Relaxed structures: Fd-3m MgCu2(111) on Fm-3m Pt(111)

1 cell of MgCu2(111) on 3 of Pt(111), with [1-10] along [1-21]; the film is strained by −1.8% and −1.8% in the plane and +1.3% along its normal. The learned potential PET-MAD placed the film on the substrate, for up to three pairs of terminations. DFT then relaxed up to 6 Å on each side of the interface, with the rest of the substrate held and the rest of the film rigid, and the same atoms of each slab alone.

The interface (12 Cu, 6 Mg and 18 Pt atoms), relaxed in r2SCAN+rVV10:
36
Lattice="0 4.8199 0 -4.1741 -2.4099 0 0 0 38.4" pbc="T T F"
Pt -2.781 -1.602 7.467
Pt -4.172 0.808 7.467
Pt -1.389 0.808 7.467
Pt -4.173 -0.803 9.758
Pt -1.391 -0.803 9.758
Pt -2.782 1.607 9.758
Pt -2.783 0 12.01
Pt 0 0 12.01
Pt -1.391 2.41 12.01
Pt -4.162 0.796 14.246
Pt -1.375 0.788 14.249
Pt -2.763 3.207 14.247
Pt -4.167 -0.807 16.503
Pt -2.779 1.6 16.5
Pt -1.385 4.012 16.534
Pt -2.814 0.008 18.842
Pt -4.128 2.436 18.843
Pt -1.38 2.354 18.834
Mg -1.383 4.004 20.81
Cu -2.773 1.601 20.919
Mg -4.165 -0.814 21.247
Cu -2.085 0.406 23.016
Cu -4.146 1.6 23.016
Cu -2.079 2.787 23.018
Mg -4.161 -0.819 24.461
Cu -1.375 4.006 25.028
Mg -2.764 1.599 25.543
Cu -2.765 -0.821 27.047
Cu -0.682 0.383 27.046
Cu -0.681 2.796 27.046
Mg -2.768 1.588 28.524
Cu -4.16 -0.82 29.04
Mg -1.378 3.999 29.664
Cu -3.458 0.4 30.984
Cu -1.393 1.588 30.985
Cu -3.456 2.781 30.984

The strained slab of Fd-3m MgCu2(111) alone (12 Cu and 6 Mg atoms), relaxed in r2SCAN+rVV10:
18
Lattice="0 4.8199 0 -4.1741 -2.4099 0 0 0 24" pbc="T T F"
Mg -1.357 4.014 6.786
Cu -2.749 1.604 7.247
Mg -4.141 -0.807 7.785
Cu -2.055 0.396 9.263
Cu -4.141 1.602 9.264
Cu -2.054 2.806 9.26
Mg -4.141 -0.809 10.771
Cu -1.361 4.007 11.273
Mg -2.753 1.595 11.782
Cu -2.753 -0.82 13.279
Cu -0.67 0.385 13.278
Cu -0.669 2.797 13.278
Mg -2.756 1.589 14.756
Cu -4.148 -0.819 15.271
Mg -1.366 4 15.895
Cu -3.446 0.401 17.215
Cu -1.381 1.589 17.216
Cu -3.444 2.783 17.215

The interface (12 Cu, 6 Mg and 18 Pt atoms), relaxed in r2SCAN+rVV10:
36
Lattice="0 4.8199 0 -4.1741 -2.4099 0 0 0 38.4" pbc="T T F"
Pt -2.781 -1.602 7.254
Pt -4.172 0.808 7.254
Pt -1.389 0.808 7.254
Pt -4.173 -0.803 9.545
Pt -1.391 -0.803 9.545
Pt -2.782 1.607 9.545
Pt -2.783 0 11.796
Pt 0 0 11.796
Pt -1.391 2.41 11.796
Pt -4.156 0.798 14.042
Pt -1.368 0.794 14.041
Pt -2.766 3.206 14.041
Pt -4.151 -0.842 16.313
Pt -2.784 1.615 16.303
Pt -1.34 4.029 16.313
Pt -2.769 0.003 18.5
Pt -1.377 2.415 18.493
Pt -4.16 2.412 19.177
Cu -2.083 -1.198 20.665
Cu -4.152 0.009 20.664
Cu -2.072 1.199 20.661
Mg -4.16 2.409 21.966
Cu -1.376 2.412 22.664
Mg -2.764 0.007 23.145
Cu -0.675 1.201 24.668
Cu -2.767 2.409 24.671
Cu -0.676 3.616 24.672
Mg -2.765 -0.003 26.201
Cu -4.157 2.407 26.695
Mg -1.374 2.405 27.186
Cu -3.463 -1.209 28.707
Cu -1.375 -0.005 28.706
Cu -3.463 1.2 28.707
Mg -1.376 2.405 30.192
Cu -2.766 -0.002 30.722
Mg -4.159 2.406 31.192

The strained slab of Fd-3m MgCu2(111) alone (12 Cu and 6 Mg atoms), relaxed in r2SCAN+rVV10:
18
Lattice="0 4.8199 0 -4.1741 -2.4099 0 0 0 24" pbc="T T F"
Cu -2.06 -1.187 6.801
Cu -4.128 0.007 6.801
Cu -2.064 1.194 6.816
Mg -4.142 2.415 8.087
Cu -1.362 2.41 8.73
Mg -2.746 0.012 9.24
Cu -0.658 1.214 10.717
Cu -2.749 2.421 10.718
Cu -0.66 3.625 10.718
Mg -2.752 0.002 12.228
Cu -4.144 2.411 12.722
Mg -1.361 2.41 13.213
Cu -3.45 -1.204 14.734
Cu -1.362 0 14.733
Cu -3.45 1.205 14.734
Mg -1.363 2.41 16.219
Cu -2.753 0.003 16.749
Mg -4.146 2.411 17.219

The interface (12 Cu, 6 Mg and 18 Pt atoms), relaxed in r2SCAN+rVV10:
36
Lattice="0 4.8199 0 -4.1741 -2.4099 0 0 0 38.4" pbc="T T F"
Pt -2.781 -1.602 7.14
Pt -4.172 0.808 7.14
Pt -1.389 0.808 7.14
Pt -4.173 -0.803 9.431
Pt -1.391 -0.803 9.431
Pt -2.782 1.607 9.431
Pt -2.783 0 11.683
Pt 0 0 11.683
Pt -1.391 2.41 11.683
Pt -2.787 -1.603 13.916
Pt -1.383 0.805 13.923
Pt -0.002 3.2 13.926
Pt -1.416 -0.802 16.161
Pt -2.792 1.608 16.153
Pt -0.013 1.613 16.227
Pt -2.746 0.066 18.532
Pt -1.512 2.468 18.499
Pt -0.042 4.722 18.45
Mg -0.075 1.533 20.303
Cu -0.063 3.954 21.205
Cu -2.178 0.312 21.274
Cu -2.149 2.712 21.259
Mg -0.046 1.498 22.989
Cu -1.427 3.916 23.269
Mg -2.827 1.506 23.802
Cu -2.817 -0.905 25.344
Cu -0.741 0.296 25.344
Cu -0.739 2.716 25.341
Mg -2.83 1.498 26.832
Cu -0.048 1.503 27.359
Mg -1.44 3.909 27.843
Cu -3.533 0.299 29.359
Cu -1.441 1.499 29.355
Cu -3.526 2.71 29.36
Mg -1.441 3.911 30.832
Cu -2.829 1.502 31.306

The strained slab of Fd-3m MgCu2(111) alone (12 Cu and 6 Mg atoms), relaxed in r2SCAN+rVV10:
18
Lattice="0 4.8199 0 -4.1741 -2.4099 0 0 0 25.6" pbc="T T F"
Mg -0.072 1.501 7.156
Cu -2.166 0.311 8.456
Cu -2.168 2.692 8.47
Cu -0.057 3.913 8.456
Mg -0.072 1.501 10.015
Cu -1.459 3.919 10.465
Mg -2.852 1.506 11.002
Cu -2.851 -0.905 12.501
Cu -0.766 0.298 12.5
Cu -0.765 2.711 12.5
Mg -2.854 1.5 13.99
Cu -0.072 1.504 14.517
Mg -1.464 3.91 15.001
Cu -3.557 0.3 16.517
Cu -1.465 1.5 16.512
Cu -3.55 2.712 16.517
Mg -1.465 3.912 17.99
Cu -2.854 1.503 18.464
